Relaxed structures from a DFT study of TaBr4 adsorbed on Si-terminated TaSi2(10-12)

They can include metastable forms and reference structures, such as a clean host or a free molecule. Learned potentials proposed many of the starting structures, and made any amorphous part.

A slab (Br4Si60Ta28), relaxed in rev-vdW-DF2 with the first 45 atoms held:
92
Lattice="14.3049 0 0 -4.6427 10.6756 0 0 0 25" pbc="T T F"
Si 10.787 1.638 6
Si 6.519 2.264 6.038
Si -0.298 5.197 6
Si 9.74 5.822 6.038
Si 2.923 8.755 6
Si -1.344 9.381 6.038
Si 13.721 0.529 6.488
Si 2.636 4.087 6.488
Si 5.857 7.646 6.488
Ta 8.317 0.564 6.88
Si 4.068 1.101 6.86
Ta 11.538 4.123 6.88
Si 7.289 4.66 6.86
Ta 0.454 7.681 6.88
Si 10.509 8.218 6.86
Ta 0.257 3.004 7.31
Ta 3.478 6.563 7.31
Ta 6.698 10.121 7.31
Ta 1.67 0.107 7.74
Ta 4.891 3.665 7.74
Ta 8.112 7.224 7.74
Si 9.069 3.049 7.759
Si -2.015 6.607 7.759
Si 1.205 10.166 7.759
Si 12.182 1.921 8.132
Si 1.098 5.48 8.132
Si 4.319 9.038 8.132
Si 6.761 2.045 8.581
Si 2.493 2.671 8.62
Si 9.981 5.604 8.581
Si 5.714 6.229 8.62
Si -1.103 9.162 8.581
Si 8.935 9.788 8.62
Si 9.695 0.936 9.069
Si -1.389 4.494 9.069
Si 1.831 8.053 9.069
Si 0.042 1.508 9.442
Si 3.263 5.067 9.442
Si 6.483 8.625 9.442
Ta 4.291 0.971 9.461
Ta 7.512 4.53 9.461
Ta 10.733 8.088 9.461
Ta 10.536 3.411 9.891
Ta -0.548 6.97 9.891
Ta 2.672 10.528 9.891
Ta 11.952 0.512 10.304
Si 5.045 3.442 10.313
Ta 0.87 4.071 10.296
Si 8.287 7.002 10.333
Ta 4.073 7.639 10.298
Si -2.793 10.558 10.345
Si 8.181 2.324 10.687
Si 11.401 5.88 10.697
Si 0.309 9.436 10.725
Si 12.762 3.095 11.166
Si 5.91 6.002 11.206
Si 1.679 6.655 11.166
Si 9.125 9.529 11.238
Si 4.911 10.202 11.166
Si 2.683 2.432 11.258
Si 5.678 1.342 11.68
Si 8.868 4.934 11.73
Si -2.201 8.448 11.758
Ta 0.266 1.454 11.976
Ta 3.5 4.979 11.995
Ta 6.708 8.516 12.018
Si 10.385 1.901 12.183
Si -0.665 5.487 12.179
Si 2.54 9.024 12.212
Ta 6.569 3.786 12.377
Ta 3.331 0.228 12.506
Ta 9.759 7.333 12.499
Ta 7.927 0.916 12.837
Ta 11.128 4.419 12.799
Si 4.347 7.385 12.935
Si 12.2 0.233 12.952
Si 1.092 3.787 12.959
Ta 0.066 8.059 12.95
Si 4.249 2.772 13.125
Si 7.256 6.229 13.218
Si -3.846 10.031 13.227
Si 1.695 6.108 13.537
Si 12.693 2.564 13.57
Si 8.89 3.3 13.623
Si 4.897 9.753 13.574
Si 1.081 10.485 13.595
Si -2.209 6.607 13.667
Ta -2.549 8.755 14.932
Br 2.929 0.621 15.185
Br 9.383 7.633 15.191
Br 0.007 8.357 15.645
Br -2.877 8.954 17.422

A slab (Br4Si60Ta28), relaxed in rev-vdW-DF2 with the first 45 atoms held:
92
Lattice="14.3049 0 0 -4.6427 10.6756 0 0 0 25" pbc="T T F"
Si 10.787 1.638 6
Si 6.519 2.264 6.038
Si -0.298 5.197 6
Si 9.74 5.822 6.038
Si 2.923 8.755 6
Si -1.344 9.381 6.038
Si 13.721 0.529 6.488
Si 2.636 4.087 6.488
Si 5.857 7.646 6.488
Ta 8.317 0.564 6.88
Si 4.068 1.101 6.86
Ta 11.538 4.123 6.88
Si 7.289 4.66 6.86
Ta 0.454 7.681 6.88
Si 10.509 8.218 6.86
Ta 0.257 3.004 7.31
Ta 3.478 6.563 7.31
Ta 6.698 10.121 7.31
Ta 1.67 0.107 7.74
Ta 4.891 3.665 7.74
Ta 8.112 7.224 7.74
Si 9.069 3.049 7.759
Si -2.015 6.607 7.759
Si 1.205 10.166 7.759
Si 12.182 1.921 8.132
Si 1.098 5.48 8.132
Si 4.319 9.038 8.132
Si 6.761 2.045 8.581
Si 2.493 2.671 8.62
Si 9.981 5.604 8.581
Si 5.714 6.229 8.62
Si -1.103 9.162 8.581
Si 8.935 9.788 8.62
Si 9.695 0.936 9.069
Si -1.389 4.494 9.069
Si 1.831 8.053 9.069
Si 0.042 1.508 9.442
Si 3.263 5.067 9.442
Si 6.483 8.625 9.442
Ta 4.291 0.971 9.461
Ta 7.512 4.53 9.461
Ta 10.733 8.088 9.461
Ta 10.536 3.411 9.891
Ta -0.548 6.97 9.891
Ta 2.672 10.528 9.891
Ta 11.95 0.51 10.296
Si 5.035 3.438 10.299
Ta 0.86 4.076 10.315
Si 8.279 7.012 10.299
Ta 4.087 7.661 10.33
Si -2.816 10.562 10.3
Si 8.164 2.315 10.745
Si 11.404 5.886 10.736
Si 0.321 9.443 10.699
Si 2.708 2.47 11.247
Si 12.786 3.084 11.163
Si 5.915 6.037 11.24
Si 1.697 6.642 11.173
Si 9.156 9.582 11.235
Si 4.914 10.207 11.163
Si 5.681 1.362 11.723
Si 8.926 4.939 11.689
Si -2.212 8.486 11.7
Ta 0.295 1.402 12.015
Si 10.364 1.874 12.018
Ta 3.516 4.971 12.038
Ta 6.757 8.549 12.011
Si -0.683 5.484 12.227
Si 2.547 9.028 12.219
Ta 3.332 0.24 12.366
Ta 6.527 3.824 12.368
Ta 9.765 7.37 12.381
Ta 0.04 8.029 12.845
Si 1.133 3.862 12.95
Ta 11.179 4.412 12.916
Si 12.186 0.389 12.951
Ta 7.975 0.889 12.977
Si 4.373 7.423 12.966
Si 4.149 2.668 13.235
Si 7.369 6.254 13.205
Si -3.738 9.794 13.23
Si 8.685 3.367 13.568
Si 1.719 6.265 13.587
Si -2.219 6.908 13.608
Si 0.963 10.391 13.576
Si 13.057 2.715 13.689
Si 5.145 9.797 13.655
Ta 10.513 1.899 14.535
Br 10.656 4.408 15.647
Br 8.08 1.363 15.717
Br 6.11 10.009 15.875
Br 13.114 2.043 15.996

A slab (Br4Si60Ta28), relaxed in rev-vdW-DF2 with the first 45 atoms held:
92
Lattice="14.3049 0 0 -4.6427 10.6756 0 0 0 25" pbc="T T F"
Si 10.787 1.638 6
Si 6.519 2.264 6.038
Si -0.298 5.197 6
Si 9.74 5.822 6.038
Si 2.923 8.755 6
Si -1.344 9.381 6.038
Si 13.721 0.529 6.488
Si 2.636 4.087 6.488
Si 5.857 7.646 6.488
Ta 8.317 0.564 6.88
Si 4.068 1.101 6.86
Ta 11.538 4.123 6.88
Si 7.289 4.66 6.86
Ta 0.454 7.681 6.88
Si 10.509 8.218 6.86
Ta 0.257 3.004 7.31
Ta 3.478 6.563 7.31
Ta 6.698 10.121 7.31
Ta 1.67 0.107 7.74
Ta 4.891 3.665 7.74
Ta 8.112 7.224 7.74
Si 9.069 3.049 7.759
Si -2.015 6.607 7.759
Si 1.205 10.166 7.759
Si 12.182 1.921 8.132
Si 1.098 5.48 8.132
Si 4.319 9.038 8.132
Si 6.761 2.045 8.581
Si 2.493 2.671 8.62
Si 9.981 5.604 8.581
Si 5.714 6.229 8.62
Si -1.103 9.162 8.581
Si 8.935 9.788 8.62
Si 9.695 0.936 9.069
Si -1.389 4.494 9.069
Si 1.831 8.053 9.069
Si 0.042 1.508 9.442
Si 3.263 5.067 9.442
Si 6.483 8.625 9.442
Ta 4.291 0.971 9.461
Ta 7.512 4.53 9.461
Ta 10.733 8.088 9.461
Ta 10.536 3.411 9.891
Ta -0.548 6.97 9.891
Ta 2.672 10.528 9.891
Ta 11.944 0.506 10.325
Si 5.033 3.436 10.309
Ta 0.854 4.075 10.309
Si 8.277 6.998 10.314
Si -2.825 10.557 10.3
Ta 4.093 7.656 10.402
Si 8.18 2.328 10.733
Si 11.395 5.884 10.715
Si 0.275 9.442 10.685
Si 12.783 3.083 11.149
Si 6.007 5.999 11.122
Si 2.699 2.462 11.25
Si 1.708 6.662 11.211
Si 9.163 9.571 11.223
Si 4.953 10.276 11.173
Si 5.661 1.367 11.726
Si 8.915 4.894 11.682
Si -2.215 8.498 11.679
Ta 0.296 1.38 11.996
Ta 3.49 4.945 12.039
Ta 6.774 8.517 12.005
Si 10.379 1.899 12.101
Si 2.381 9.056 12.119
Si -0.708 5.508 12.22
Ta 3.312 0.239 12.371
Ta 6.527 3.808 12.388
Ta 9.76 7.356 12.392
Ta 7.931 0.914 12.898
Si 1.07 3.862 12.94
Ta 11.151 4.479 12.911
Ta 0.021 8.043 12.866
Si 12.208 0.244 13.053
Si 4.135 2.653 13.247
Si 4.947 6.77 13.214
Si 4.492 9.072 13.174
Si -3.763 9.795 13.241
Si 7.407 6.224 13.288
Si 12.939 2.556 13.529
Si 1.638 6.193 13.606
Si -2.26 6.985 13.605
Si 0.943 10.439 13.615
Si 8.608 3.388 13.801
Ta 10.679 2.122 14.692
Br 9.024 0.092 15.261
Br 11.602 4.555 15.564
Br 8.535 3.36 16.252
Br 11.952 1.229 16.717

A slab (Br4Si60Ta28), relaxed in rev-vdW-DF2 with the first 45 atoms held:
92
Lattice="14.3049 0 0 -4.6427 10.6756 0 0 0 25" pbc="T T F"
Si 10.787 1.638 6
Si 6.519 2.264 6.038
Si -0.298 5.197 6
Si 9.74 5.822 6.038
Si 2.923 8.755 6
Si -1.344 9.381 6.038
Si 13.721 0.529 6.488
Si 2.636 4.087 6.488
Si 5.857 7.646 6.488
Ta 8.317 0.564 6.88
Si 4.068 1.101 6.86
Ta 11.538 4.123 6.88
Si 7.289 4.66 6.86
Ta 0.454 7.681 6.88
Si 10.509 8.218 6.86
Ta 0.257 3.004 7.31
Ta 3.478 6.563 7.31
Ta 6.698 10.121 7.31
Ta 1.67 0.107 7.74
Ta 4.891 3.665 7.74
Ta 8.112 7.224 7.74
Si 9.069 3.049 7.759
Si -2.015 6.607 7.759
Si 1.205 10.166 7.759
Si 12.182 1.921 8.132
Si 1.098 5.48 8.132
Si 4.319 9.038 8.132
Si 6.761 2.045 8.581
Si 2.493 2.671 8.62
Si 9.981 5.604 8.581
Si 5.714 6.229 8.62
Si -1.103 9.162 8.581
Si 8.935 9.788 8.62
Si 9.695 0.936 9.069
Si -1.389 4.494 9.069
Si 1.831 8.053 9.069
Si 0.042 1.508 9.442
Si 3.263 5.067 9.442
Si 6.483 8.625 9.442
Ta 4.291 0.971 9.461
Ta 7.512 4.53 9.461
Ta 10.733 8.088 9.461
Ta 10.536 3.411 9.891
Ta -0.548 6.97 9.891
Ta 2.672 10.528 9.891
Ta 11.95 0.544 10.331
Si 5.047 3.444 10.3
Ta 0.867 4.069 10.296
Si 8.256 6.997 10.299
Ta 4.08 7.635 10.314
Si -2.805 10.571 10.3
Si 8.184 2.325 10.698
Si 11.385 5.873 10.745
Si 0.319 9.444 10.737
Si 2.715 2.465 11.235
Si 12.778 3.09 11.163
Si 5.929 6.029 11.248
Si 1.701 6.643 11.164
Si 9.136 9.596 11.24
Si 4.917 10.2 11.173
Si 5.652 1.369 11.7
Si 8.902 4.921 11.722
Si -2.158 8.497 11.689
Ta 0.316 1.433 12.013
Ta 3.517 4.961 12.014
Si -0.72 5.431 12.019
Ta 6.738 8.529 12.038
Si 10.408 1.912 12.218
Si 2.536 9.042 12.227
Ta 3.324 0.253 12.381
Ta 6.553 3.799 12.366
Ta 9.748 7.382 12.369
Ta 7.905 0.913 12.845
Si 4.349 7.424 12.949
Ta 0.095 7.969 12.915
Si 12.237 0.304 12.969
Si 1.104 3.944 12.951
Ta 11.195 4.447 12.979
Si 4.126 2.678 13.23
Si 7.372 6.226 13.234
Si -3.716 9.813 13.205
Si 8.826 3.275 13.576
Si -2.4 6.926 13.569
Si 4.945 9.827 13.587
Si 1.002 10.467 13.609
Si 13.003 2.677 13.655
Si 1.971 6.265 13.688
Ta -0.569 5.46 14.536
Br -0.427 7.968 15.646
Br 11.299 4.922 15.718
Br -0.329 2.904 15.875
Br 2.039 5.604 15.995
